Relaxed point defects in Cs2VTaN4 (I-4)

Each is one defect in a periodic cell, named by the atoms that it adds and removes. Nearby atoms may have rearranged, and its site needn't be the most stable one. Unless it was free, the lattice is the bulk crystal's, which may come from another functional.

One N vacancy (Cs12N23Ta6V6, charge +1), relaxed in r2SCAN+rVV10:
47
Lattice="-3.0248 -9.0745 4.2795 -9.0745 3.0248 4.2795 -9.0745 -3.0248 -4.2795" pbc="T T T"
N -9.095 -4.247 -3.066
Ta -9.073 -5.968 -2.141
Cs -12.172 -3.113 -2.144
N -10.636 -6.076 -1.03
Cs -9.031 -8.983 -0.003
V -12.093 -6.145 0.012
Cs -15.121 -3.015 0.008
V -12.071 -0.052 -0.033
V -12.108 -11.959 0.087
Cs -9.074 -3.029 0.087
N -12.09 -7.744 0.9
N -12.097 -1.554 0.946
N -6.025 -4.589 1.031
N -6.046 -1.409 1.057
N -12.071 -4.774 1.163
Ta -12.103 -9.269 2.024
Cs -15.137 -6.054 2.135
Ta -12.092 -3.09 2.126
Ta -6.042 -3.012 2.137
Cs -15.047 -0.016 2.143
Ta -6.032 -9.088 2.162
Cs -9.069 -6.022 2.158
Cs -9.072 0.02 2.164
N -13.659 -9.231 3.122
N -10.555 -9.242 3.134
N -16.577 -9.087 3.225
N -16.58 -3.027 3.241
N -13.655 -3.039 3.234
N -10.534 -3.01 3.249
N -7.618 -3.036 3.241
N -7.624 -9.038 3.259
N -4.488 -3.003 3.27
N -19.692 -8.863 3.398
N -4.499 -8.899 3.359
Cs -12.127 -6.16 4.195
V -9.124 -9.054 4.258
Cs -6.117 -6.009 4.286
V -15.117 -3.037 4.28
V -9.069 -2.963 4.285
Cs -12.091 -0.057 4.275
N -9.058 -1.389 5.18
N -9.278 -7.546 5.266
N -15.135 -4.528 5.295
N -14.997 -7.681 5.353
N -9.067 -4.381 5.406
Cs -12.104 -3.075 6.322
Ta -9.114 -5.997 6.444

One N vacancy (Cs12N23Ta6V6, charge +2, atomic moments summing to 0.5 μB), loosely relaxed in r2SCAN+rVV10:
47
Lattice="-3.0248 -9.0745 4.2795 -9.0745 3.0248 4.2795 -9.0745 -3.0248 -4.2795" pbc="T T T"
N -9.092 -4.274 -3.102
Ta -9.078 -5.991 -2.134
Cs -12.201 -3.105 -2.113
N -10.638 -6.071 -1.022
V -12.112 -12.018 0.041
V -12.096 -6.129 0.019
Cs -15.146 -3.027 0.027
V -12.078 -0.041 -0.028
Cs -9.071 -3.072 0.104
N -12.084 -7.72 0.951
N -6.038 -4.586 1.028
N -12.087 -1.534 0.953
N -12.085 -4.748 1.143
N -6.039 -1.408 1.055
Ta -12.098 -9.232 2.062
Cs -15.113 -6.053 2.126
Cs -9.091 -6.053 2.15
Ta -12.095 -3.072 2.128
Ta -6.039 -3.013 2.136
Cs -9.071 -0.013 2.12
Cs -15.021 -0.029 2.173
N -13.644 -9.195 3.135
N -10.572 -9.2 3.164
N -16.573 -9.089 3.223
N -16.587 -3.034 3.246
N -13.66 -3.018 3.233
N -10.533 -3.018 3.248
N -7.617 -3.034 3.241
N -7.626 -9.042 3.253
N -4.484 -8.961 3.327
N -4.481 -3.016 3.267
Cs -12.12 -6.114 4.236
Cs -18.078 -5.96 4.25
V -9.109 -9.052 4.27
Cs -6.142 -5.994 4.256
V -15.12 -3.032 4.28
V -9.068 -2.976 4.282
Cs -12.073 -0.025 4.274
N -9.07 -1.411 5.199
N -15.032 -7.671 5.339
N -9.238 -7.553 5.274
N -15.127 -4.522 5.3
N -9.063 -4.398 5.398
Cs -12.106 -3.024 6.305
Ta -15.123 -6.065 6.425
Ta -9.098 -6.004 6.437
N -10.632 -5.869 7.661

One Cs vacancy (Cs11N24Ta6V6, charge -1), relaxed in r2SCAN+rVV10:
47
Lattice="-3.0248 -9.0745 4.2795 -9.0745 3.0248 4.2795 -9.0745 -3.0248 -4.2795" pbc="T T T"
N -9.194 -4.509 -3.281
Ta -9.079 -6.048 -2.134
Cs -11.782 -3.047 -1.91
Cs -6.376 -3.022 -1.92
N -7.49 -5.949 -1.058
N -10.643 -6.187 -1.026
Cs -15.142 -2.962 -0.058
V -12.117 -6.077 -0.002
Cs -9.077 -9.075 0.074
N -11.988 -10.652 1.008
N -12.24 -7.55 1.003
N -6.154 -7.525 1
N -5.914 -4.602 1.042
N -12.228 -1.476 1.012
N -6.128 -1.443 1.021
N -12.014 -4.636 1.069
Cs -9.071 -5.714 1.892
Cs -9.086 -0.328 1.901
Ta -12.106 -9.099 2.135
Cs -15.115 -6.033 2.113
Cs -3.02 -6.028 2.129
Ta -12.092 -3.036 2.129
Ta -6.053 -3.016 2.124
N -13.685 -9.172 3.227
N -7.605 -9.18 3.224
N -16.592 -8.92 3.248
N -10.524 -8.945 3.228
N -4.478 -8.935 3.222
N -13.648 -3.143 3.249
N -4.487 -2.912 3.233
N -7.593 -3.113 3.272
N -10.539 -2.907 3.258
Cs -12.107 0.061 4.221
V -15.14 -9.071 4.279
V -9.051 -9.051 4.264
Cs -12.04 -6.111 4.272
Cs -6.113 -6.128 4.28
V -15.109 -3.03 4.269
V -9.071 -3.016 4.29
N -14.982 -7.626 5.318
N -8.927 -7.598 5.299
N -9.194 -4.475 5.314
N -8.959 -1.574 5.336
Ta -15.114 -6.05 6.4
Ta -9.073 -6.041 6.413
N -10.641 -6.176 7.504
V -12.101 -6.068 8.53

One Ta vacancy (Cs12N24Ta5V6, charge -5), loosely relaxed in r2SCAN+rVV10:
47
Lattice="-3.0248 -9.0745 4.2795 -9.0745 3.0248 4.2795 -9.0745 -3.0248 -4.2795" pbc="T T T"
N -9.404 -4.58 -3.269
Cs -12.145 -3.057 -2.148
N -10.588 -6.408 -1.072
N -7.435 -5.717 -1.099
Cs -9.031 -2.399 -0.427
V -12.064 -6.015 -0.028
Cs -15.086 -3.063 0.018
Cs -3.041 -3.036 0.034
V -12.143 0.004 0.022
V -6.024 -0.012 0.032
Cs -9.793 -8.988 0.49
N -6.337 -7.508 0.947
N -12.324 -7.344 0.936
N -11.968 -10.826 0.992
N -5.725 -4.62 1.041
N -12.352 -1.529 1.042
N -11.685 -4.579 1.082
N -6.337 -1.518 1.07
Ta -6.085 -9.064 2.109
Ta -6.039 -3.052 2.149
Cs -15.023 0 2.053
Cs -8.873 -5.888 2.197
Ta -18.124 -3.032 2.154
Ta -12.028 -3.047 2.15
Cs -9.056 0.084 2.213
Cs -15.427 -6.072 2.333
N -7.625 -9.414 3.189
N -4.58 -8.785 3.248
N -13.628 -3.293 3.244
N -4.487 -2.67 3.203
N -13.869 -9.252 3.269
N -16.696 -8.764 3.317
N -7.59 -3.298 3.282
N -10.512 -2.658 3.293
N -10.41 -8.876 3.369
Cs -12.16 -6.649 3.749
V -15.094 -3.013 4.247
V -9.04 -2.98 4.286
V -9.135 2.983 4.263
Cs -5.453 -6.049 4.687
N -9.333 -4.42 5.314
N -8.698 -1.531 5.275
N -14.805 -7.606 5.362
N -8.758 -7.591 5.363
Cs -12.111 -3.324 6.208
Ta -9.096 -6.017 6.411
N -10.662 -6.313 7.472

One Ta vacancy (Cs12N24Ta5V6, charge -4, atomic moments summing to 0.7 μB), loosely relaxed in r2SCAN+rVV10:
47
Lattice="-3.0248 -9.0745 4.2795 -9.0745 3.0248 4.2795 -9.0745 -3.0248 -4.2795" pbc="T T T"
N -9.406 -4.587 -3.274
Cs -12.167 -3.055 -2.15
N -10.573 -6.406 -1.059
N -7.432 -5.713 -1.107
Cs -9.021 -2.444 -0.386
V -12.061 -6.024 -0.025
Cs -15.08 -3.074 0.023
Cs -3.025 -3.044 0.037
V -0.069 -0.05 -0.008
V -12.145 -0.002 0.032
V -6.025 -0.016 0.035
Cs -9.795 -9 0.484
N -12.324 -7.352 0.938
N -11.974 -10.841 1.01
N -6.34 -7.498 0.954
N -5.726 -4.616 1.03
N -11.699 -4.57 1.074
N -12.348 -1.518 1.056
N -6.327 -1.515 1.067
Ta -6.087 -9.045 2.102
Ta -6.033 -3.054 2.143
Ta -18.121 -3.041 2.149
Cs -15.051 -0.009 2.082
Cs -8.893 -5.881 2.151
Ta -12.031 -3.047 2.156
Cs -9.043 0.064 2.208
Cs -15.396 -6.054 2.33
N -7.616 -9.379 3.202
N -13.629 -3.297 3.247
N -4.481 -2.694 3.199
N -13.854 -9.258 3.298
N -16.675 -8.807 3.286
N -4.585 -8.783 3.251
N -7.58 -3.297 3.28
N -10.499 -2.674 3.28
N -10.4 -8.879 3.354
Cs -12.142 -6.639 3.752
V -15.095 -3.01 4.242
V -9.032 -2.984 4.279
Cs -5.498 -6.018 4.668
N -9.319 -4.425 5.311
N -8.697 -1.538 5.272
N -14.831 -7.599 5.359
N -8.813 -7.586 5.358
Cs -12.096 -3.273 6.204
Ta -9.106 -6.007 6.409
N -10.665 -6.274 7.491

One interstitial N atom (Cs12N25Ta6V6, charge +1), loosely relaxed in r2SCAN+rVV10:
49
Lattice="-3.0248 -9.0745 4.2795 -9.0745 3.0248 4.2795 -9.0745 -3.0248 -4.2795" pbc="T T T"
N -9.197 -4.418 -3.18
Ta -9.107 -5.93 -2.072
Cs -6.149 -3.078 -2.141
Cs -12.062 -3.018 -2.149
N -7.53 -5.872 -1.002
N -10.585 -5.976 -0.872
Cs -15.063 -3.036 -0.051
Cs -9.12 -9.121 0.044
V -12.147 -6.012 0.023
V -6.07 -6.042 0.034
Cs -3.188 -2.978 -0.031
V -6.099 -0.024 -0.002
Cs -9.099 -2.962 0.067
N -11.991 -10.583 0.987
N -6.179 -7.532 1.015
N -12.245 -4.561 1.049
N -6.204 -1.513 0.975
N -12.278 -1.432 1.039
N -12.249 -7.474 1.055
N -17.576 -4.609 1.063
N -6.025 -4.639 1.119
Ta -6.091 -9.078 2.143
Ta -12.151 -9.047 2.145
Cs -9.109 -6.084 2.07
Ta -12.154 -2.997 2.138
Ta -6.069 -3.033 2.145
Cs -9.122 0.078 2.114
Cs -15.07 -6.063 2.187
Cs -3.196 -6.035 2.224
N -10.45 -3.028 3.043
N -13.737 -9.193 3.217
N -7.689 -9.188 3.209
N -4.444 -2.938 3.161
N -4.542 -8.956 3.278
N -16.659 -8.916 3.267
N -10.607 -8.935 3.284
N -7.599 -3.148 3.294
N -13.62 -3.031 3.369
V -9.127 -3.148 4.227
V -15.179 -9.058 4.276
V -3.064 -9.027 4.279
Cs -6.173 -6.063 4.319
Cs -12.109 -5.984 4.276
N -9.248 -4.587 5.201
N -15.015 -7.609 5.311
N -9.786 -1.608 5.346
N -8.97 -7.695 5.401
Ta -9.123 -6.096 6.424
N -10.704 -6.162 7.501

One interstitial N atom (Cs12N25Ta6V6, charge +3), loosely relaxed in r2SCAN+rVV10:
49
Lattice="-3.0248 -9.0745 4.2795 -9.0745 3.0248 4.2795 -9.0745 -3.0248 -4.2795" pbc="T T T"
N -9.234 -4.429 -3.147
Ta -9.011 -5.974 -2.06
Cs -12.13 -3.001 -2.101
Cs -6.053 -3.029 -2.122
N -10.549 -6.29 -0.976
N -7.495 -5.771 -0.938
Cs -9.136 -9.109 0.049
V -12.03 -6.045 -0.003
Cs -15.065 -3.003 0.011
Cs -2.985 -2.95 -0.006
Cs -9.048 -2.94 -0.038
V -12.18 0.014 0.021
V -0.104 0.016 0.043
N -12.166 -10.603 1.022
N -12.246 -7.469 1.046
N -6.135 -7.485 1.024
N -5.743 -4.588 1.046
N -11.879 -4.542 1.009
N -6.108 -1.46 0.998
N -12.114 -1.446 1.121
Ta -12.189 -9.044 2.146
Ta -6.127 -9.047 2.143
Cs -9.084 -6.082 2.084
Ta -12.109 -3.048 2.134
Ta -5.897 -3.007 2.09
Cs -15.065 -6.025 2.154
Cs -9.029 0.027 2.185
Cs -3.189 -6.031 2.294
N -16.689 -8.998 3.245
N -7.717 -9.029 3.216
N -13.683 -3.216 3.151
N -4.341 -2.83 3.166
N -13.764 -9.06 3.255
N -10.618 -9.029 3.258
N -4.579 -9.042 3.286
N -7.464 -3.164 3.288
N -10.49 -3.102 3.51
V -9.148 -9.054 4.266
Cs -6.147 -6.1 4.328
V -15.079 -3.001 4.288
V -8.778 -2.827 4.306
Cs -12.35 -6.322 4.361
N -10.484 -4.151 4.362
N -9.435 -4.372 5.197
N -15.171 -7.602 5.313
N -9.143 -7.579 5.343
N -8.641 -1.445 5.288
Ta -9.194 -6.067 6.456
N -10.72 -6.126 7.541

One interstitial N atom (Cs12N25Ta6V6, charge -1), loosely relaxed in r2SCAN+rVV10:
49
Lattice="-3.0248 -9.0745 4.2795 -9.0745 3.0248 4.2795 -9.0745 -3.0248 -4.2795" pbc="T T T"
Cs -12.162 -3.043 -2.032
N -10.653 -6.182 -1.1
N -7.515 -5.86 -0.995
V -12.057 -6.025 0.013
Cs -15.189 -2.998 -0.01
Cs -9.019 -3.031 0.031
Cs -3.025 -2.984 0.035
V -6.082 -0.01 0.034
V -0.073 -0.032 0.046
N -11.382 -10.447 0.83
N -18.201 -1.632 0.869
N -6.122 -7.487 1.013
N -5.803 -4.6 1.046
N -11.845 -4.546 1.011
N -6.114 -1.507 1.029
N -12.165 -1.447 0.97
N -12.136 -7.436 1.106
N -12.652 -10.945 1.411
Ta -12.067 -9.064 2.131
Ta -6.087 -9.056 2.13
Cs -9.062 -6.094 2.138
Cs -15.05 -6.048 2.093
Ta -18.116 -3.07 2.131
Ta -12.066 -2.982 2.111
Cs -15.078 0.025 2.108
Cs -9.129 0.031 2.118
Cs -3.002 -6.069 2.177
Ta -6.022 -3.052 2.164
N -7.696 -9.125 3.187
N -13.731 -8.974 3.184
N -16.643 -8.925 3.241
N -7.622 -3.21 3.216
N -13.675 -3.143 3.163
N -4.498 -2.889 3.331
N -10.537 -2.789 3.266
N -10.665 -8.911 3.435
V -15.149 -9.018 4.231
Cs -18.05 -6.072 4.199
Cs -6.083 -6.111 4.349
Cs -12.137 -6.014 4.281
V -15.087 -3.002 4.262
V -9.071 -3.049 4.274
N -9.267 -4.552 5.215
N -15.126 -7.578 5.304
N -8.923 -7.688 5.386
N -8.842 -1.682 5.416
Ta -9.135 -6.068 6.414
N -10.694 -6.218 7.464
N -13.561 -6.044 7.472

One interstitial N atom (Cs12N25Ta6V6, charge -3), loosely relaxed in r2SCAN+rVV10:
49
Lattice="-3.0248 -9.0745 4.2795 -9.0745 3.0248 4.2795 -9.0745 -3.0248 -4.2795" pbc="T T T"
Ta -9.13 -6.137 -2.064
Cs -12.088 -2.973 -2.075
Cs -5.975 -3.057 -2.01
N -10.707 -5.898 -0.946
Cs -9.052 -9.127 0.104
V -6.027 -6.094 0.058
V -12.205 -5.986 0.093
Cs -14.999 -2.984 0.118
Cs -9.17 -3.04 0.064
V -18.065 -0.055 0.073
V -12.069 -0.127 0.062
Cs -3.073 -2.933 0.254
N -12.302 -1.711 0.798
N -18.062 -1.579 1.032
N -6.062 -1.495 1.005
N -12.188 -7.539 1.063
N -11.967 -10.723 1.162
N -6.212 -4.678 1.163
N -12.222 -4.602 1.154
Cs -15.51 -6.094 1.939
Cs -8.836 0.249 2.053
Ta -12.059 -9.1 2.188
Cs -9.057 -6.089 2.239
Ta -6.199 -3.017 2.181
Ta -11.932 -2.957 2.388
N -10.532 -1.664 3.039
N -7.879 -2.914 3.084
N -10.446 -8.959 3.229
N -16.462 -8.902 3.244
N -16.515 -3.187 3.226
N -7.549 -9.145 3.252
N -13.546 -9.234 3.378
N -4.449 -9.049 3.364
N -4.689 -2.961 3.388
N -13.554 -2.827 3.438
N -10.681 -4.121 3.453
V -9.508 -2.831 3.956
Cs -12.436 -6.165 4.076
Cs -5.965 -6.098 4.242
V -9.003 -9.057 4.297
N -8.862 -7.6 5.299
N -15.025 -4.604 5.292
N -8.953 -4.441 5.435
N -9.361 -1.681 5.526
N -15.002 -7.831 5.551
Ta -8.99 -5.98 6.426
Cs -11.986 -3.191 6.431
Ta -15.039 -6.151 6.466
N -10.584 -6.035 7.583

One interstitial N atom (Cs12N25Ta6V6, charge +2, atomic moments summing to 0.7 μB), loosely relaxed in r2SCAN+rVV10:
49
Lattice="-3.0248 -9.0745 4.2795 -9.0745 3.0248 4.2795 -9.0745 -3.0248 -4.2795" pbc="T T T"
N -9.226 -4.419 -3.144
Ta -9.015 -5.979 -2.069
Cs -12.123 -2.996 -2.126
Cs -6.057 -3.013 -2.132
N -10.572 -6.263 -0.993
N -7.494 -5.786 -0.941
V -12.04 -6.035 0.003
Cs -15.052 -3.005 0.028
Cs -2.99 -2.967 0
Cs -9.063 -2.947 -0.019
V -12.178 0.005 0.02
V -0.089 0.014 0.031
Cs -9.127 -9.076 0.054
N -12.159 -10.592 1.001
N -6.132 -7.486 1.035
N -5.747 -4.584 1.042
N -11.893 -4.539 1.014
N -6.111 -1.465 0.995
N -12.235 -7.466 1.055
N -12.108 -1.447 1.129
Ta -6.126 -9.053 2.144
Ta -12.184 -9.048 2.14
Cs -9.11 -6.061 2.124
Ta -5.924 -3.007 2.103
Cs -15.06 -6.012 2.157
Cs -3.134 -6.043 2.237
Ta -12.085 -3.044 2.16
Cs -9.023 0.004 2.209
N -16.679 -9.015 3.232
N -10.611 -9.04 3.248
N -7.7 -9.028 3.236
N -13.682 -3.212 3.159
N -4.374 -2.829 3.196
N -13.758 -9.075 3.258
N -4.565 -9.056 3.268
N -7.487 -3.142 3.274
N -10.493 -3.045 3.503
V -9.147 -9.055 4.27
Cs -6.122 -6.078 4.311
N -10.491 -4.22 4.313
V -15.077 -3.001 4.292
V -8.825 -2.849 4.318
Cs -12.365 -6.329 4.365
N -9.399 -4.371 5.234
N -15.192 -7.605 5.306
N -9.165 -7.592 5.348
N -8.648 -1.431 5.283
Ta -9.186 -6.051 6.438
N -10.709 -6.143 7.544

One interstitial N atom (Cs12N25Ta6V6, charge -2, atomic moments summing to 0.7 μB), loosely relaxed in r2SCAN+rVV10:
49
Lattice="-3.0248 -9.0745 4.2795 -9.0745 3.0248 4.2795 -9.0745 -3.0248 -4.2795" pbc="T T T"
Cs -12.101 -3.023 -2.054
Ta -9.093 -6.099 -2.033
Cs -5.986 -3.068 -2.006
N -10.66 -5.932 -0.908
V -18.102 -0.059 0.049
V -12.134 -0.126 0.028
V -6.012 -0.019 -0.006
Cs -9.094 -9.107 0.148
V -5.999 -6.08 0.082
V -12.153 -5.982 0.117
Cs -15.051 -2.994 0.124
Cs -9.107 -2.995 0.089
Cs -2.982 -2.934 0.195
N -12.341 -1.666 0.879
N -6.03 -1.522 0.981
N -12.014 -10.675 1.061
N -12.191 -7.514 1.091
N -18.077 -1.532 1.081
N -6.147 -4.688 1.218
N -12.094 -4.583 1.202
Cs -15.482 -6.136 1.956
Cs -8.848 0.282 2.016
Ta -12.107 -9.111 2.17
Ta -6.126 -3.013 2.204
Cs -9.068 -6.069 2.253
Ta -11.933 -2.969 2.375
N -10.422 -1.759 2.947
N -7.609 -9.13 3.192
N -16.555 -8.923 3.21
N -16.494 -3.13 3.25
N -7.762 -2.901 3.177
N -13.641 -9.27 3.311
N -10.518 -9.043 3.252
N -4.498 -9.125 3.362
N -4.603 -2.889 3.395
N -13.534 -2.822 3.441
N -10.662 -4.055 3.692
Cs -12.496 -6.169 4.028
V -9.399 -2.756 4.022
Cs -5.958 -6.151 4.23
N -8.94 -7.635 5.293
N -15.004 -4.593 5.295
N -9.015 -4.467 5.319
N -15.052 -7.797 5.455
N -9.283 -1.661 5.539
Ta -15.074 -6.152 6.44
Ta -9.059 -6.019 6.378
Cs -12.001 -3.163 6.438
N -10.641 -6.079 7.516

One interstitial Ta atom (Cs12N24Ta7V6, charge +5), loosely relaxed in r2SCAN+rVV10:
49
Lattice="-3.0248 -9.0745 4.2795 -9.0745 3.0248 4.2795 -9.0745 -3.0248 -4.2795" pbc="T T T"
V -9.11 -3.116 -4.228
N -9.159 -4.583 -3.178
Cs -12.182 -2.957 -2.201
Cs -6.16 -2.989 -2.179
N -10.933 -6.516 -1.334
N -7.562 -5.838 -0.819
Cs -9.189 -2.918 -0.075
V -12.099 -0.026 0.025
Cs -9.032 -9.093 0.088
V -12.026 -5.998 0.129
Cs -15.08 -2.971 0.061
N -12.112 -10.68 1.033
N -5.964 -7.391 1.014
N -6.205 -1.471 0.965
N -12.279 -7.41 1.074
N -17.769 -4.583 1.106
N -11.711 -4.57 1.059
N -5.268 -4.491 1.125
N -12.068 -1.44 1.139
Ta -3.49 -3.937 1.874
Ta -12.144 -9.099 2.12
Ta -6.037 -8.987 2.094
Ta -6.204 -2.961 2.076
Cs -8.879 -0.02 2.117
Cs -15.19 -6.081 2.206
Cs -9.011 -6.049 2.225
Ta -18.114 -3.09 2.209
Ta -12.05 -3.007 2.236
N -13.806 -3.202 3.008
N -7.779 -3.173 3.101
N -4.436 -2.869 3.114
N -10.542 -8.99 3.156
N -7.626 -9.015 3.178
N -16.578 -9.147 3.263
N -13.66 -9.149 3.265
N -4.507 -9.088 3.268
N -10.751 -2.767 3.642
Cs -12 0.354 3.653
V -9.096 -9.025 4.203
Cs -12.117 -6.232 4.176
Cs -6.068 -6.034 4.326
V -15.021 -2.955 4.252
V -9.104 -2.991 4.362
N -15.132 -7.577 5.305
N -9.088 -7.601 5.256
N -9.11 -4.448 5.391
Ta -9.079 -6.076 6.439
Cs -11.939 -3.698 6.576
N -10.657 -6.122 7.569

One interstitial Ta atom (Cs12N24Ta7V6, charge +4, atomic moments summing to 0.7 μB), loosely relaxed in r2SCAN+rVV10:
49
Lattice="-3.0248 -9.0745 4.2795 -9.0745 3.0248 4.2795 -9.0745 -3.0248 -4.2795" pbc="T T T"
N -9.156 -4.564 -3.167
Cs -12.184 -3.012 -2.221
Ta -9.084 -6.1 -2.065
Cs -6.074 -2.974 -2.108
N -10.988 -6.443 -1.322
N -7.605 -5.856 -0.809
Cs -9.197 -2.941 -0.086
V -5.992 -5.963 0.002
V -12.077 -0.019 0
Cs -9.062 -9.097 0.062
Cs -15.103 -2.924 0.096
V -12.054 -5.993 0.182
N -12.095 -10.668 0.976
N -5.988 -7.372 1.043
N -6.207 -1.39 1.049
N -11.76 -4.544 1.082
N -5.37 -4.428 1.122
N -12.07 -1.416 1.142
N -12.216 -7.381 1.178
Ta -3.594 -3.97 1.985
Ta -12.111 -9.12 2.114
Ta -6.235 -2.916 2.118
Cs -8.83 0.007 2.054
Cs -15.227 -6.055 2.187
Cs -8.998 -6.049 2.237
Ta -12.085 -2.983 2.24
N -13.831 -3.152 3.044
N -10.504 -9.048 3.141
N -7.849 -3.152 3.063
N -16.539 -9.162 3.219
N -7.583 -9.075 3.191
N -13.62 -9.184 3.266
N -4.54 -2.93 3.266
N -10.76 -2.804 3.622
Cs -11.815 0.267 3.685
Cs -12.127 -6.265 4.122
V -9.065 -9.03 4.199
Cs -6.012 -6.062 4.319
V -9.073 2.932 4.305
V -9.126 -2.985 4.353
N -9.066 -7.562 5.191
N -15.118 -7.537 5.206
N -9.096 -4.442 5.389
N -8.753 -1.542 5.377
Ta -9.05 -6.079 6.418
Ta -15.093 -5.992 6.355
Cs -11.924 -3.758 6.423
N -13.532 -6.095 7.491
N -10.612 -6.17 7.566

One interstitial V atom (Cs12N24Ta6V7, charge +3), loosely relaxed in r2SCAN+rVV10:
49
Lattice="-3.0248 -9.0745 4.2795 -9.0745 3.0248 4.2795 -9.0745 -3.0248 -4.2795" pbc="T T T"
V -9.154 -3.119 -4.183
N -9.067 -4.569 -3.123
Cs -12.008 -3.099 -1.995
N -10.272 -6.104 -0.754
Cs -15.178 -2.914 -0.196
V -11.918 -6.117 0.017
Cs -8.89 -3.088 -0.011
Cs -3.037 -2.825 -0.034
Cs -9.057 -9.081 0.076
V -6.099 0.009 0.062
N -5.976 -4.555 0.879
N -12.461 -1.442 0.917
N -12.125 -4.61 1.003
N -12.2 -10.706 1.106
N -12.047 -7.562 1.077
N -5.952 -7.416 1.113
N -5.963 -1.403 1.181
Ta -12.049 -2.977 1.977
Cs -15.021 -6.027 2.057
Ta -5.824 -3.081 2.135
Cs -15.137 0.022 2.099
Cs -9.18 0.041 2.071
Ta -12.166 -9.13 2.214
Ta -6.099 -9.051 2.169
Cs -9.003 -6.07 2.15
Ta -17.982 -3.134 2.193
Cs -3.324 -6.191 2.736
N -10.275 -2.801 2.873
N -16.189 -3.168 3.014
N -4.136 -3.152 3.038
N -16.741 -8.754 3.056
N -13.816 -9.058 3.23
N -7.704 -8.982 3.227
N -4.58 -9.198 3.349
N -10.634 -9.207 3.382
N -7.239 -3.241 3.475
N -12.897 -3.076 3.783
V -8.863 -2.966 4.12
V -15.326 -8.984 4.191
Cs -12.247 -6.267 4.201
V -14.842 -3.047 4.272
Cs -6.267 -6.217 4.527
V -11.063 -3.018 4.564
N -9.892 -4.334 5.125
N -9.373 -1.64 5.218
N -15.245 -7.564 5.283
N -9.217 -7.502 5.284
Ta -9.318 -5.918 6.339
N -10.727 -6.126 7.576

One interstitial V atom (Cs12N24Ta6V7, charge +2, atomic moments summing to 2.6 μB), loosely relaxed in r2SCAN+rVV10:
49
Lattice="-3.0248 -9.0745 4.2795 -9.0745 3.0248 4.2795 -9.0745 -3.0248 -4.2795" pbc="T T T"
V -9.137 -3.105 -4.188
N -9.059 -4.563 -3.152
Cs -12.016 -3.085 -2.006
N -10.3 -6.106 -0.796
Cs -15.178 -2.917 -0.181
Cs -9.037 -9.076 0.028
V -11.932 -6.117 -0.008
Cs -8.9 -3.108 -0.033
Cs -3.022 -2.836 0.004
V -6.093 0.011 0.08
N -6.048 -4.547 0.883
N -12.4 -1.447 0.895
N -12.153 -4.607 0.953
N -12.194 -10.701 1.124
N -12.028 -7.555 1.071
N -5.986 -7.426 1.113
N -5.983 -1.413 1.2
Ta -12.02 -2.991 1.966
Cs -9.031 -6.089 2.144
Cs -15.011 -6.017 2.07
Ta -5.86 -3.088 2.144
Cs -15.103 0.024 2.109
Cs -9.185 0.01 2.088
Ta -12.147 -9.113 2.214
Ta -6.098 -9.05 2.179
Ta -17.997 -3.145 2.153
Cs -3.342 -6.216 2.774
N -10.27 -2.877 2.847
N -16.224 -3.171 3.012
N -4.163 -3.182 3.028
N -16.709 -8.786 3.088
N -13.791 -9.024 3.223
N -4.564 -9.176 3.342
N -7.691 -9.002 3.256
N -10.622 -9.186 3.39
N -7.264 -3.233 3.499
N -13.045 -3.055 3.667
V -8.898 -3.024 4.118
V -15.29 -8.986 4.202
Cs -12.198 -6.208 4.247
V -14.903 -3.041 4.267
Cs -6.293 -6.177 4.516
V -11.26 -2.958 4.64
N -9.64 -4.343 5.163
N -9.287 -1.624 5.188
N -15.234 -7.573 5.31
N -9.187 -7.527 5.307
Ta -9.274 -5.912 6.351
N -10.717 -6.078 7.576

One interstitial V atom (Cs12N24Ta6V7, charge +4, atomic moments summing to 0.9 μB), loosely relaxed in r2SCAN+rVV10:
49
Lattice="-3.0248 -9.0745 4.2795 -9.0745 3.0248 4.2795 -9.0745 -3.0248 -4.2795" pbc="T T T"
V -9.18 -2.999 -4.163
N -9.273 -4.388 -3.005
Cs -12.099 -3.054 -2.103
N -10.597 -6.985 -1.497
V -11.953 -6.191 -0.166
Cs -15.071 -3.017 -0.097
Cs -8.976 -2.845 -0.049
V -12.179 0.023 0.031
Cs -9.078 -9.238 0.336
N -11.669 -4.642 0.757
N -5.715 -4.534 0.78
N -12.123 -7.466 1.007
N -12.112 -1.527 0.983
N -12.23 -10.59 1.086
N -6.061 -1.375 1.105
Cs -8.966 -6.105 2.023
Ta -11.998 -3.136 1.992
Ta -5.902 -3.069 2.002
Ta -18.041 -3.003 2.121
Cs -15.133 -0.129 2.125
Cs -9.095 0.189 2.083
Ta -12.171 -9.009 2.187
Ta -6.112 -9.043 2.171
Cs -15.128 -6.058 2.173
Cs -3.639 -6.309 2.462
N -13.614 -3.325 2.993
N -7.521 -3.459 3.075
N -4.359 -3.029 3.166
N -4.557 -9.074 3.302
N -16.692 -8.985 3.266
N -10.598 -9.021 3.307
N -13.756 -8.925 3.251
N -7.688 -8.901 3.289
N -16.534 -3 3.257
N -10.506 -2.904 3.358
V -8.885 -3.045 4.038
Cs -12.129 0.094 4.105
Cs -12.102 -6.005 4.208
V -14.98 -3.07 4.168
V -9.134 -8.946 4.337
Cs -6.303 -6.118 4.578
N -8.87 -1.41 5.008
N -9.218 -7.367 5.29
N -15.058 -4.462 5.3
N -15.243 -7.647 5.412
N -9.466 -3.971 5.713
V -10.303 -2.313 5.756
Ta -9.23 -5.893 6.525
N -10.689 -6.124 7.704
